Relaxed structures: F-43m BeSe(110) on I-42d CuGaS2(110)

2 cells of BeSe(110) on 1 of CuGaS2(110), with [1-12] along [1-11]; the film is strained by +2.9% and +1.5% in the plane and −0.6% along its normal. The learned potential PET-MAD placed the film on the substrate, for up to three pairs of terminations. DFT then relaxed up to 6 Å on each side of the interface, with the rest of the substrate held and the rest of the film rigid, and the same atoms of each slab alone.

The interface (20 Be, 12 Cu, 12 Ga, 24 S and 20 Se atoms), relaxed in r2SCAN+rVV10:
88
Lattice="6.4373 0 0 -2.0646 6.0972 0 0 0 53.76" pbc="T T F"
S 3.248 2.337 7.337
S -1.048 5.406 7.662
Ga 2.928 0.373 8.182
Cu 5.068 3.237 8.191
Cu 2.353 2.87 9.359
S 2.195 5.25 9.537
Ga 4.312 6.092 9.534
S 0.088 2.283 9.569
S 3.263 2.287 11.403
Ga -1.013 3.061 11.413
S -1.018 5.346 11.42
Cu 1.143 6.093 11.398
Cu 0 0 13.289
S 0.029 2.285 13.291
Ga 2.186 3.049 13.289
S 2.218 5.337 13.287
Ga 3.219 0 15.165
S 3.25 2.288 15.167
Cu -1.032 3.049 15.165
S -1.003 5.334 15.163
Ga 0 0 17.041
S 0.031 2.288 17.039
Cu 2.186 3.049 17.041
S 2.216 5.334 17.043
Cu 3.219 0 18.916
S 3.248 2.285 18.915
Ga -1.032 3.049 18.916
S -1.001 5.337 18.918
Cu 0 0 20.792
S 0.029 2.285 20.794
Ga 2.186 3.049 20.792
S 2.218 5.337 20.791
Ga 3.219 0 22.668
S 3.25 2.288 22.67
Cu -1.032 3.049 22.668
S -1.003 5.334 22.666
Cu 2.175 3.053 24.533
S 2.208 5.334 24.546
Ga 4.363 6.089 24.534
S 0.023 2.284 24.558
S 3.229 2.268 26.401
Ga 5.374 3.056 26.416
S -0.999 5.334 26.397
Cu 1.159 6.078 26.441
S 0.042 2.26 28.311
Ga 2.224 3.104 28.272
S 2.2 5.35 28.324
Cu 4.353 6.069 28.255
Se 3.422 2.132 30.149
Be -0.875 2.995 30.091
Se -0.852 5.206 30.132
Be 1.256 5.904 30.08
Se 0.186 2.143 31.883
Be 2.311 2.939 31.937
Se 2.377 5.199 31.901
Be -1.911 5.954 31.905
Se 3.408 2.143 33.712
Be -0.886 2.924 33.702
Se -0.845 5.195 33.72
Be 1.293 5.96 33.706
Se 0.186 2.146 35.513
Be 2.329 2.916 35.513
Se 2.372 5.195 35.513
Be -1.922 5.965 35.513
Se 3.404 2.146 37.324
Be -0.889 2.916 37.325
Se -0.846 5.195 37.324
Be 1.297 5.965 37.325
Se 0.186 2.146 39.135
Be 2.329 2.916 39.136
Se 2.372 5.195 39.135
Be -1.922 5.965 39.136
Se 3.404 2.146 40.946
Be -0.889 2.916 40.947
Se -0.846 5.195 40.946
Be 1.297 5.965 40.947
Se 0.179 2.15 42.749
Be 2.325 2.921 42.735
Se 2.366 5.199 42.749
Be -1.926 5.969 42.735
Se 3.41 2.143 44.557
Be -0.881 2.913 44.603
Se -0.841 5.191 44.557
Be 1.305 5.962 44.603
Be 6.276 0.089 45.916
Be 2.025 3.138 45.916
Se 0.134 2.185 46.444
Se 2.32 5.234 46.444

The strained slab of F-43m BeSe(110) alone (20 Be and 20 Se atoms), relaxed in r2SCAN+rVV10:
40
Lattice="6.4373 0 0 -2.0646 6.0972 0 0 0 30.24" pbc="T T F"
Se 3.346 2.186 6.906
Se -0.905 5.234 6.906
Be 3.052 0.089 7.435
Be 5.238 3.137 7.435
Be 2.329 2.917 8.745
Be -1.923 5.965 8.744
Se 0.185 2.145 8.793
Se 2.37 5.194 8.794
Se 3.391 2.152 10.598
Be -0.899 2.921 10.615
Se -0.861 5.2 10.597
Be 1.286 5.97 10.615
Se 0.18 2.146 12.403
Be 2.323 2.916 12.404
Se 2.366 5.195 12.403
Be -1.928 5.965 12.404
Se 3.399 2.146 14.214
Be -0.895 2.916 14.215
Se -0.852 5.195 14.214
Be 1.291 5.965 14.215
Se 0.18 2.146 16.025
Be 2.323 2.916 16.026
Se 2.366 5.195 16.025
Be -1.928 5.965 16.026
Se 3.399 2.146 17.836
Be -0.895 2.916 17.837
Se -0.852 5.195 17.836
Be 1.291 5.965 17.837
Se 0.173 2.151 19.64
Be 2.319 2.921 19.625
Se 2.36 5.199 19.64
Be -1.932 5.97 19.625
Se 3.404 2.143 21.447
Se -0.847 5.192 21.447
Be -0.887 2.913 21.494
Be 1.299 5.962 21.494
Be 6.27 0.089 22.806
Be 2.019 3.138 22.806
Se 0.128 2.185 23.334
Se 2.314 5.234 23.334
